Relaxed surfaces of Nb2V5O10 (P-1)

Miller indices refer to the conventional cell with roughly a = 5.1 Å, b = 5.9 Å, c = 6.6 Å, alpha = 102.9°, beta = 82.6°, gamma = 73.2°. A slab's termination, or an adsorbate's site, needn't be the most stable one. Unless it was free, the lattice is the bulk crystal's, which may come from another functional.

A (1-20) slab (20 Nb, 100 O and 50 V atoms), relaxed in r2SCAN:
170
Lattice="13.3703 0 0 6.2453 13.3746 0 0 0 23.5329" pbc="T T F"
O 6.144 4.454 7.217
O 12.829 4.454 7.217
O 8.48 12.602 7.268
O 15.165 12.602 7.268
O 9.719 10.155 7.42
O 16.405 10.155 7.42
O 4.483 0.71 7.505
O 11.168 0.71 7.505
O 7.221 2.084 7.547
O 13.906 2.084 7.547
O 8.33 5.893 7.484
O 15.015 5.893 7.484
O 5.639 11.183 7.549
O 12.324 11.183 7.549
V 2.393 1.157 7.593
V 9.078 1.157 7.593
V 5.197 2.65 7.618
V 11.882 2.65 7.618
O 3.159 3.216 7.579
O 9.844 3.216 7.579
V 6.381 6.471 7.558
V 13.066 6.471 7.558
O 4.597 7.487 7.573
O 11.282 7.487 7.573
O 6.848 8.825 7.586
O 13.533 8.825 7.586
V 7.759 10.831 7.626
V 14.444 10.831 7.626
Nb 8.012 4.001 7.712
Nb 14.697 4.001 7.712
V 10.341 12.083 7.701
V 17.026 12.083 7.701
Nb 4.74 9.383 7.757
Nb 11.425 9.383 7.757
Nb 7.385 8.679 9.513
Nb 14.07 8.679 9.513
Nb 4.475 0.699 9.561
Nb 11.16 0.699 9.561
O 2.632 1.4 9.621
O 9.317 1.4 9.621
V 7.395 2.033 9.634
V 14.08 2.033 9.634
V 8.431 5.993 9.554
V 15.117 5.993 9.554
O 6.44 6.834 9.587
O 13.125 6.834 9.587
O 9.168 7.973 9.64
O 15.853 7.973 9.64
O 5.131 9.306 9.628
O 11.816 9.306 9.628
O 7.53 10.644 9.648
O 14.215 10.644 9.648
V 5.611 11.41 9.635
V 12.296 11.41 9.635
O 6.55 0.1 9.749
O 13.235 0.1 9.749
O 5.341 2.62 9.654
O 12.026 2.62 9.654
V 3.351 3.364 9.712
V 10.036 3.364 9.712
O 8.036 3.988 9.665
O 14.721 3.988 9.665
O 3.734 5.375 9.704
O 10.42 5.375 9.704
V 4.387 7.315 9.652
V 11.072 7.315 9.652
O 10.362 12.103 9.724
O 17.047 12.103 9.724
O 7.233 8.709 11.548
O 13.919 8.709 11.548
O 4.812 0.622 11.624
O 11.498 0.622 11.624
O 7.181 1.988 11.722
O 13.866 1.988 11.722
Nb 3.649 5.406 11.745
Nb 10.335 5.406 11.745
O 8.507 6.102 11.666
O 15.192 6.102 11.666
V 6.598 6.749 11.724
V 13.284 6.749 11.724
Nb 0.185 0.033 11.788
Nb 6.87 0.033 11.788
V 5.26 2.719 11.766
V 11.945 2.719 11.766
O 3.339 3.451 11.811
O 10.024 3.451 11.811
O 4.523 7.286 11.774
O 11.209 7.286 11.774
V 9.205 8.082 11.777
V 15.89 8.082 11.777
V 7.56 10.731 11.756
V 14.245 10.731 11.756
O 5.556 11.527 11.758
O 12.242 11.527 11.758
V 10.167 12.064 11.809
V 16.852 12.064 11.809
O 5.707 4.817 11.909
O 12.393 4.817 11.909
O 8.258 12.711 11.867
O 14.943 12.711 11.867
O 9.532 10.105 11.985
O 16.217 10.105 11.985
O 0.1 0.064 13.829
O 6.785 0.064 13.829
V 7.169 2.075 13.82
V 13.854 2.075 13.82
O 3.97 5.338 13.784
O 10.655 5.338 13.784
O 6.403 6.71 13.809
O 13.088 6.71 13.809
O 2.484 1.451 13.868
O 9.169 1.451 13.868
O 5.179 2.819 13.879
O 11.864 2.819 13.879
V 3.124 3.405 13.899
V 9.81 3.405 13.899
O 7.888 4.038 13.912
O 14.573 4.038 13.912
V 4.469 7.404 13.897
V 11.154 7.404 13.897
O 9.235 8.169 13.885
O 15.92 8.169 13.885
O 4.949 9.507 13.905
O 11.634 9.507 13.905
O 7.597 10.84 13.893
O 14.282 10.84 13.893
V 5.693 11.498 13.881
V 12.378 11.498 13.881
O 10.325 11.98 13.946
O 17.01 11.98 13.946
Nb 6.045 4.739 13.972
Nb 12.73 4.739 13.972
Nb 9.38 10.134 14.02
Nb 16.065 10.134 14.02
V 8.334 12.82 13.979
V 15.019 12.82 13.979
Nb 2.508 1.438 15.821
Nb 9.193 1.438 15.821
V 6.424 6.73 15.832
V 13.109 6.73 15.832
Nb 5.34 9.43 15.776
Nb 12.025 9.43 15.776
V 5.323 2.789 15.915
V 12.008 2.789 15.915
V 8.127 4.282 15.939
V 14.812 4.282 15.939
V 9.006 7.982 15.906
V 15.691 7.982 15.906
O 9.917 9.989 15.947
O 16.602 9.989 15.947
O 7.361 2.222 15.954
O 14.046 2.222 15.954
O 3.299 3.355 15.986
O 9.984 3.355 15.986
O 6.036 4.729 16.028
O 12.722 4.729 16.028
O 4.441 7.63 15.984
O 11.126 7.63 15.984
O 5.483 11.326 15.96
O 12.168 11.326 15.96
V 10.384 12.343 15.974
V 17.07 12.343 15.974
O 8.435 12.92 16.048
O 15.12 12.92 16.048
O 7.046 8.659 16.113
O 13.731 8.659 16.113
O 4.376 0.984 16.316
O 11.061 0.984 16.316
O 8.285 6.211 16.265
O 14.97 6.211 16.265

A (103) slab (20 Nb, 100 O and 50 V atoms), relaxed in r2SCAN:
170
Lattice="11.877 0 0 0.2183 14.9936 0 0 0 23.8143" pbc="T T F"
O 0.312 11.966 7.264
O 6.251 11.966 7.264
O 0.143 2.998 7.352
O 6.081 2.998 7.352
O 0.224 5.699 7.463
O 6.162 5.699 7.463
O 2.893 2.974 7.595
O 8.831 2.974 7.595
O 2.999 8.831 7.641
O 8.938 8.831 7.641
O 3.126 11.947 7.586
O 9.064 11.947 7.586
V 1.452 1.434 7.659
V 7.39 1.434 7.659
V 4.549 4.35 7.718
V 10.487 4.35 7.718
O 2.886 5.681 7.676
O 8.824 5.681 7.676
O 0.427 8.803 7.728
O 6.365 8.803 7.728
V 1.598 10.401 7.714
V 7.537 10.401 7.714
V 4.751 13.3 7.69
V 10.689 13.3 7.69
O 0.335 14.764 7.68
O 6.274 14.764 7.68
V 1.517 7.277 7.765
V 7.456 7.277 7.765
Nb 1.613 13.229 7.949
Nb 7.552 13.229 7.949
O 3.055 14.685 7.863
O 8.994 14.685 7.863
Nb 1.418 4.28 8.026
Nb 7.357 4.28 8.026
Nb 3.491 8.857 9.431
Nb 9.429 8.857 9.431
O 1.496 1.36 9.663
O 7.434 1.36 9.663
V 3.095 2.651 9.73
V 9.033 2.651 9.73
O 4.551 4.244 9.708
O 10.49 4.244 9.708
O 1.912 7.466 9.663
O 7.85 7.466 9.663
V 3.301 11.772 9.691
V 9.239 11.772 9.691
O 4.626 13.423 9.727
O 10.564 13.423 9.727
V 3.176 5.857 9.783
V 9.115 5.857 9.783
O 4.687 7.352 9.834
O 10.626 7.352 9.834
V 0.308 8.778 9.763
V 6.247 8.778 9.763
O 1.901 10.198 9.753
O 7.839 10.198 9.753
V 0.34 14.838 9.816
V 6.278 14.838 9.816
O 4.573 1.24 9.912
O 10.512 1.24 9.912
O 1.733 4.309 9.904
O 7.671 4.309 9.905
O 4.813 10.297 9.908
O 10.751 10.297 9.908
O 1.829 13.293 9.87
O 7.767 13.293 9.87
Nb 3.195 14.988 10.031
Nb 9.134 14.988 10.031
Nb 4.706 4.189 11.647
Nb 10.645 4.189 11.647
O 3.396 8.937 11.669
O 9.334 8.937 11.669
O 3.361 11.665 11.73
O 9.3 11.665 11.73
O 3.239 2.802 11.81
O 9.177 2.802 11.81
V 4.804 13.173 11.826
V 10.742 13.173 11.826
V 1.762 4.244 11.934
V 7.701 4.244 11.934
O 3.319 5.703 11.913
O 9.257 5.703 11.913
V 4.739 7.269 11.907
V 10.678 7.269 11.907
O 0.222 8.836 11.902
O 6.16 8.836 11.902
V 1.778 10.295 11.881
V 7.717 10.295 11.881
O 0.302 14.738 11.863
O 6.24 14.738 11.863
V 4.675 1.365 11.988
V 10.614 1.365 11.988
O 0.302 11.736 12.004
O 6.24 11.736 12.004
O 3.457 14.794 11.951
O 9.396 14.794 11.951
O 0.179 2.873 12.084
O 6.117 2.873 12.084
O 0.145 5.601 12.146
O 6.083 5.601 12.146
Nb 4.773 10.349 12.168
Nb 10.711 10.349 12.168
Nb 0.563 14.544 13.783
Nb 6.502 14.544 13.783
O 1.712 1.245 13.944
O 7.65 1.245 13.945
O 4.666 4.241 13.906
O 10.605 4.241 13.906
O 1.808 10.229 13.91
O 7.746 10.229 13.91
O 4.906 13.298 13.903
O 10.844 13.298 13.903
O 4.792 7.186 13.98
O 10.73 7.186 13.98
V 0.364 8.681 14.031
V 6.303 8.681 14.031
V 3.419 14.694 13.998
V 9.357 14.694 13.998
O 4.853 1.115 14.087
O 10.792 1.115 14.087
V 0.24 2.766 14.124
V 6.178 2.766 14.124
O 1.64 4.34 14.061
O 7.578 4.34 14.061
V 3.232 5.76 14.051
V 9.171 5.76 14.051
O 4.928 10.294 14.107
O 10.866 10.294 14.107
V 0.446 11.887 14.084
V 6.384 11.887 14.084
O 1.629 7.072 14.151
O 7.567 7.072 14.151
O 2.045 13.178 14.152
O 7.983 13.178 14.151
Nb 5.988 5.681 14.383
Nb 11.927 5.681 14.383
Nb 2.122 10.258 15.788
Nb 8.061 10.258 15.788
Nb 1.927 1.309 15.865
Nb 7.866 1.309 15.865
V 2.023 7.261 16.049
V 7.962 7.261 16.049
O 0.704 14.847 15.951
O 6.642 14.847 15.951
V 4.728 1.238 16.124
V 10.667 1.238 16.124
V 1.942 4.138 16.101
V 7.881 4.137 16.101
O 3.114 5.735 16.087
O 9.052 5.735 16.087
O 0.655 8.857 16.139
O 6.593 8.857 16.139
V 4.93 10.188 16.096
V 10.869 10.188 16.096
O 3.423 14.768 16.134
O 9.362 14.768 16.134
O 0.415 2.591 16.229
O 6.353 2.591 16.229
O 0.541 5.707 16.174
O 6.48 5.707 16.174
O 0.648 11.565 16.219
O 6.586 11.565 16.219
V 2.089 13.104 16.156
V 8.027 13.104 16.156
O 3.317 8.839 16.352
O 9.255 8.839 16.352
O 3.398 11.54 16.462
O 9.336 11.54 16.462
O 3.228 2.572 16.551
O 9.167 2.572 16.551

A (01-1) slab (8 Nb, 40 O and 20 V atoms), relaxed in r2SCAN:
68
Lattice="5.2264 0 0 2.5215 7.5183 0 0 0 33.9589" pbc="T T F"
V 6.753 5.981 7.718
O 5.833 7.462 8.533
O 5.918 4.448 8.553
O 0.652 1.467 8.655
O 3.198 5.946 8.696
O 3.209 3.018 8.784
Nb 2.37 1.409 9.422
V 5.073 0.006 9.848
V 5.039 3.016 9.771
V 4.973 5.89 9.767
Nb 2.256 4.558 9.978
O 1.676 0.007 10.768
O 3.984 1.512 10.865
O 1.594 2.845 10.852
O 4.035 4.422 10.906
O 6.661 6.015 11.004
V 5.773 7.445 12.083
V 3.206 2.997 12.168
O 2.434 1.407 13.371
O 2.294 4.355 13.389
O 4.915 6.075 13.448
O 4.805 0.009 13.531
O 4.771 2.929 13.529
Nb 6.653 5.804 14.345
V 1.344 2.837 14.539
V 4.016 4.553 14.593
V 3.975 7.512 14.585
Nb 3.923 1.585 14.806
O 5.789 4.455 15.603
O 5.658 1.367 15.731
O 2.964 6.045 15.725
O 5.806 7.388 15.658
O 3.067 3.047 15.751
V 2.169 4.446 16.887
V 7.381 7.481 17.071
O 3.961 1.363 18.207
O 1.369 3.043 18.227
O 6.585 5.883 18.233
O 3.743 4.54 18.3
O 3.76 7.472 18.355
Nb 3.105 2.824 19.152
V 5.684 1.572 19.418
V 5.574 4.415 19.373
V 5.534 7.374 19.365
Nb 2.896 6.123 19.613
O 2.257 1.481 20.429
O 2.222 4.401 20.426
O 4.634 5.853 20.51
O 4.734 0.055 20.569
O 4.594 3.002 20.587
V 3.821 1.412 21.789
V 3.776 4.483 21.874
O 2.888 5.913 22.953
O 5.433 1.564 23.106
O 3.043 2.897 23.092
O 5.514 7.506 23.052
O 5.352 4.403 23.189
Nb 7.293 7.37 23.98
V 1.954 4.404 24.109
V 1.988 1.393 24.186
V 4.576 6.038 24.19
Nb 4.657 3 24.535
O 3.819 1.391 25.173
O 1.149 2.943 25.302
O 6.351 5.982 25.261
O 3.716 4.465 25.425
O 3.631 7.48 25.405
V 2.797 5.946 26.239

A (1-10) slab (16 Nb, 80 O and 40 V atoms), relaxed in r2SCAN:
136
Lattice="10.9283 0 0 -3.2176 10.9229 0 0 0 27.0398" pbc="T T F"
O 5.163 0.348 7.437
O 9.018 5.809 7.437
O 5.71 3.41 7.621
V 7.429 4.49 7.599
O -1.363 8.872 7.621
V 0.356 9.951 7.599
V 4.064 2.086 7.925
O 3.095 3.912 7.944
V 7.919 7.548 7.925
O 6.951 9.373 7.944
O 2.48 0.678 8
O 6.336 6.14 8
Nb 4.635 5.047 8.356
Nb -2.438 10.508 8.356
O 10.449 1.035 8.563
O 3.376 6.497 8.563
V 1.836 5.228 8.83
V 5.691 10.689 8.83
O 0.093 4.118 8.988
O 3.949 9.58 8.988
Nb -1.286 5.361 9.197
Nb 2.569 10.822 9.197
O 7.428 1.322 9.281
O 0.355 6.784 9.281
O 7.97 4.333 9.514
O 0.897 9.794 9.514
V 6.301 3.115 9.662
V -0.772 8.577 9.662
O 4.74 1.67 9.835
O 8.596 7.132 9.835
V 2.925 0.553 10.107
V 6.78 6.015 10.107
O 5.118 4.726 10.216
O -1.955 10.188 10.216
V -0.153 0.724 10.605
V 3.702 6.186 10.605
O 1.523 1.957 10.661
O 5.378 7.419 10.661
O 1.962 4.962 10.859
O 5.818 10.423 10.859
V 0.328 3.61 11.005
V 4.183 9.071 11.005
O 9.664 2.37 11.225
O 2.591 7.832 11.225
Nb 8.02 1.285 11.264
O -0.727 5.436 11.253
Nb 0.947 6.747 11.264
O 3.128 10.898 11.253
O 6.671 2.669 11.672
O -0.402 8.13 11.672
V 4.998 1.485 11.923
V 8.853 6.946 11.923
O 3.313 0.316 12.14
O 7.169 5.778 12.14
O 3.57 2.977 12.519
O 7.426 8.439 12.519
Nb 1.867 1.587 12.632
Nb 5.723 7.049 12.632
O 0.244 0.513 12.681
O 4.099 5.974 12.681
V 2.499 4.755 12.907
V 6.355 10.217 12.907
O 0.896 3.376 13.049
O 4.751 8.837 13.049
O 8.384 0.937 13.242
O 1.311 6.398 13.242
V 10.058 2.184 13.312
V 2.985 7.646 13.312
V 7.042 2.378 13.728
V -0.031 7.839 13.728
O 8.716 3.626 13.798
O 1.643 9.087 13.798
O 5.276 1.187 13.991
O -1.797 6.648 13.991
V 7.528 5.268 14.132
V 0.455 10.73 14.132
Nb 4.304 2.975 14.408
O 5.928 4.05 14.359
Nb 8.159 8.436 14.408
O -1.145 9.511 14.359
O 2.601 1.585 14.521
O 6.457 7.047 14.521
O 2.858 4.246 14.899
O 6.714 9.708 14.899
V 1.174 3.077 15.117
V 5.029 8.539 15.117
O -0.5 1.894 15.368
O 3.356 7.355 15.368
O 7.436 2.192 15.815
Nb 9.08 3.277 15.776
O -0.174 4.587 15.787
O 0.363 7.654 15.815
Nb 2.007 8.739 15.776
O 3.681 10.049 15.787
V 5.844 0.952 16.035
V -1.229 6.414 16.035
O 8.065 5.062 16.181
O 0.992 10.523 16.181
O 4.649 2.605 16.379
V 6.325 3.838 16.435
O 8.504 8.067 16.379
V -0.748 9.3 16.435
O 4.909 5.297 16.823
O -2.164 10.759 16.823
V 3.247 4.009 16.933
V 7.102 9.47 16.933
O 1.431 2.892 17.205
O 5.287 8.354 17.205
V -0.13 1.447 17.377
V 3.726 6.909 17.377
O 9.13 0.23 17.526
O 2.057 5.691 17.526
O 9.672 3.24 17.759
Nb 0.385 4.663 17.843
O 2.599 8.701 17.759
Nb 4.24 10.124 17.843
O 6.078 0.444 18.052
O -0.995 5.905 18.052
V 8.191 4.796 18.209
V 1.118 10.258 18.209
O 6.651 3.527 18.477
O -0.422 8.989 18.477
Nb 5.392 4.977 18.684
Nb -1.681 10.439 18.684
O 3.691 3.884 19.039
O 7.547 9.346 19.039
O 3.076 0.651 19.096
V 2.108 2.476 19.115
O 6.932 6.112 19.096
V 5.963 7.937 19.115
V 9.671 0.072 19.441
O 0.461 1.152 19.419
V 2.598 5.534 19.441
O 4.317 6.613 19.419
O 1.009 4.215 19.603
O 4.864 9.676 19.603
